Relaxed surfaces of CuGaCd2Te4 (I-4)

Miller indices refer to the conventional cell with roughly a = 6.3 Å, c = 12.6 Å. A slab's termination, or an adsorbate's site, needn't be the most stable one. Unless it was free, the lattice is the bulk crystal's, which may come from another functional.

A (102) slab (10 Cd, 5 Cu, 5 Ga and 20 Te atoms), relaxed in r2SCAN with the first 8 atoms held:
40
Lattice="6.321 0 0 0 17.728 0 0 0 23.5138" pbc="T T F"
Te 1.559 0.074 11.621
Ga 3.161 2.178 11.783
Te 1.774 4.435 11.794
Cu 3.161 6.61 11.783
Cd 3.161 11.042 11.783
Te 1.387 13.269 11.824
Cd 3.161 15.474 11.783
Te 1.601 8.663 11.892
Te 1.239 0.02 7.059
Te 1.521 4.625 7.137
Te 1.683 8.898 7.131
Te 1.365 13.14 7.343
Cd 2.679 2.165 7.902
Cd 2.657 15.549 7.924
Ga 2.753 6.734 7.957
Cu 2.656 11.066 7.961
Te 4.697 11.177 9.43
Cu 0.186 17.687 9.402
Cd 0.11 8.974 9.476
Ga 6.292 13.293 9.529
Cd 6.311 4.37 9.564
Te 4.945 15.581 9.574
Te 4.802 1.985 9.68
Te 4.654 6.701 9.679
Te 4.793 6.609 13.806
Te 4.536 2.168 14.032
Ga 6.287 8.769 14.006
Te 4.97 11.078 13.99
Cu 0.131 13.22 14.105
Te 4.799 15.265 14.086
Cd 0.021 17.72 14.055
Cd 0.148 4.268 14.175
Cd 2.718 11.041 15.601
Ga 2.717 15.48 15.604
Cu 2.608 2.079 15.67
Cd 2.722 6.401 15.666
Te 1.277 8.76 16.286
Te 1.435 13.378 16.335
Te 1.594 17.628 16.415
Te 1.505 4.136 16.595

A (110) slab (12 Cd, 6 Cu, 6 Ga and 24 Te atoms), relaxed in r2SCAN:
48
Lattice="8.9393 0 0 0 12.4281 0 0 0 27.7889" pbc="T T F"
Te 2.278 1.72 6.987
Te 6.459 8.119 7.033
Cu 0.849 0.075 7.992
Cd 7.999 6.259 8.041
Te 4.381 4.721 9.128
Ga 2.508 2.834 9.217
Te 4.67 11.155 9.246
Ga 6.5 9.299 9.334
Te 8.866 10.715 9.351
Te 0.216 4.481 9.657
Cd 6.61 3.367 10.007
Cd 2.479 9.727 10
Te 2.424 1.523 11.535
Te 6.803 7.746 11.499
Cu 4.376 12.245 11.544
Cd 4.498 6.087 11.614
Cu 8.84 6.157 11.606
Cd 0.082 12.391 11.607
Te 2.08 7.607 11.773
Te 6.529 1.323 11.861
Te 4.306 10.84 13.724
Te 8.78 4.666 13.752
Ga 6.718 2.99 13.907
Cd 2.227 3.106 13.902
Ga 2.222 9.204 13.882
Cd 6.712 9.32 13.886
Te 0.159 10.881 14.037
Te 4.633 4.626 14.065
Te 2.41 7.537 15.928
Te 6.859 1.393 16.016
Cu 4.563 6.031 16.245
Cd 8.857 6.177 16.182
Cd 4.442 12.301 16.175
Cu 0.1 12.371 16.183
Te 2.136 1.532 16.29
Te 6.516 7.737 16.254
Cd 6.46 3.513 17.789
Cd 2.329 9.581 17.782
Te 8.723 10.695 18.132
Te 0.074 4.5 18.438
Ga 2.439 3.085 18.455
Te 4.27 4.941 18.543
Ga 6.431 9.048 18.572
Te 4.558 10.935 18.661
Cd 0.94 0.045 19.748
Cu 8.09 6.289 19.797
Te 2.48 1.904 20.756
Te 6.661 7.934 20.802

A (102) slab (20 Cd, 10 Cu, 10 Ga and 40 Te atoms), relaxed in r2SCAN with the first 32 atoms held:
80
Lattice="6.321 0 0 0 35.4559 0 0 0 25.4584" pbc="T T F"
Te 1.559 0.074 11.621
Te 1.559 17.802 11.621
Ga 3.161 2.178 11.783
Te 1.774 4.435 11.794
Cu 3.161 6.61 11.783
Cd 3.161 11.042 11.783
Te 1.387 13.269 11.824
Cd 3.161 15.474 11.783
Ga 3.161 19.906 11.783
Te 1.774 22.163 11.794
Cu 3.161 24.338 11.783
Cd 3.161 28.77 11.783
Te 1.387 30.997 11.824
Cd 3.161 33.202 11.783
Te 1.601 8.663 11.892
Te 1.601 26.391 11.892
Te 4.72 6.685 13.837
Te 4.72 24.413 13.837
Te 4.547 2.151 14.04
Cd 0 4.356 13.999
Ga 0 8.788 13.999
Te 4.934 11.045 14.01
Cu 0 13.22 13.999
Cd 0 17.652 13.999
Te 4.547 19.879 14.04
Cd 0 22.084 13.999
Ga 0 26.516 13.999
Te 4.934 28.773 14.01
Cu 0 30.948 13.999
Cd 0 35.38 13.999
Te 4.762 15.273 14.108
Te 4.762 33.001 14.108
Te 1.177 17.658 7.041
Te 1.233 0.009 7.058
Te 1.533 4.607 7.121
Te 1.676 8.87 7.145
Te 1.597 26.597 7.17
Te 1.315 13.075 7.318
Te 1.346 30.86 7.328
Cd 2.689 2.134 7.894
Cd 2.632 15.427 7.918
Cu 2.615 28.765 7.949
Cd 2.651 33.251 7.923
Ga 2.757 6.703 7.961
Cu 2.645 11.036 7.969
Cd 3.06 19.086 8.182
Ga 2.195 24.326 8.28
Cd 0.368 22.665 9.323
Te 4.686 11.18 9.432
Cu 0.121 17.79 9.433
Te 4.657 28.941 9.426
Cu 0.187 35.403 9.404
Cd 0.092 8.957 9.483
Ga 6.286 13.289 9.538
Cd 6.312 26.687 9.483
Ga 6.294 31.015 9.527
Cd 0.013 4.352 9.55
Te 4.924 15.602 9.557
Te 4.511 24.457 9.589
Te 4.94 33.309 9.575
Te 4.803 1.986 9.681
Te 4.656 6.684 9.684
Te 5 19.994 9.743
Cu 2.567 2.069 15.62
Cd 2.671 11.112 15.621
Ga 2.678 15.61 15.63
Ga 2.66 33.172 15.611
Cd 2.642 6.393 15.693
Cd 2.699 28.685 15.655
Cu 2.973 20.126 16.109
Cd 2.911 24.004 16.066
Te 1.368 13.478 16.241
Te 1.37 31.051 16.249
Te 1.26 8.808 16.302
Te 1.655 17.84 16.344
Te 1.298 26.371 16.317
Te 1.559 35.345 16.384
Te 1.374 4.119 16.455
Te 0.852 21.783 16.686
Te 4.236 21.878 17.46

A (103) slab (6 Cd, 3 Cu, 3 Ga and 12 Te atoms), relaxed in r2SCAN with the first 10 atoms held:
24
Lattice="6.321 0 0 -3.1605 11.3364 0 0 0 24.3605" pbc="T T F"
Te 1.774 3.914 10.241
Cu 3.161 6.05 10.655
Te 1.601 8.041 11.163
Cd 3.161 10.396 11.521
Te 4.547 1.235 11.996
Cd 0 3.406 12.387
Te 4.72 5.721 12.684
Ga 0 7.753 13.254
Te -1.387 9.964 13.706
Cu 3.161 0.763 14.12
Te 4.376 2.097 7.464
Cu -0.158 0.66 8.165
Te 4.225 6.446 8.241
Cd -0.514 4.227 8.639
Te -1.481 10.896 9.268
Cd -0.467 8.221 9.377
Ga 3.185 1.7 9.774
Te 1.608 2.794 14.6
Cd 3.169 5.233 15.11
Cd 2.675 9.64 15.291
Te 1.241 7.295 15.521
Ga -0.525 2.686 16.099
Te 4.522 0.477 16.33
Te 4.851 4.68 17.258

A (101) slab (6 Cd, 3 Cu, 3 Ga and 12 Te atoms), relaxed in r2SCAN with the first 12 atoms held:
24
Lattice="6.321 0 0 -3.1605 6.9716 0 0 0 30.5806" pbc="T T F"
Te 1.601 6.087 11.574
Cu 3.161 4.106 12.122
Te 1.774 2.047 12.824
Ga 0 6.875 13.531
Te -1.601 4.829 14.046
Cd 0 2.673 14.939
Te 4.547 0.595 15.679
Cd 3.161 5.443 16.348
Te 1.601 3.221 17.208
Cu 3.161 1.24 17.756
Te -1.387 6.153 18.458
Ga 0 4.01 19.165
Te 1.911 5.029 7.194
Te 1.5 0.805 8.289
Ga 2.72 3.063 8.496
Cd 0.038 5.679 9.139
Te 4.69 3.521 10.133
Cd 0.034 1.265 10.652
Te 4.795 1.882 19.703
Cd -2.962 6.757 20.722
Te 1.495 4.633 21.269
Cd 2.823 2.1 21.639
Cu -0.218 5.912 22.429
Te 1.298 0.494 23.245
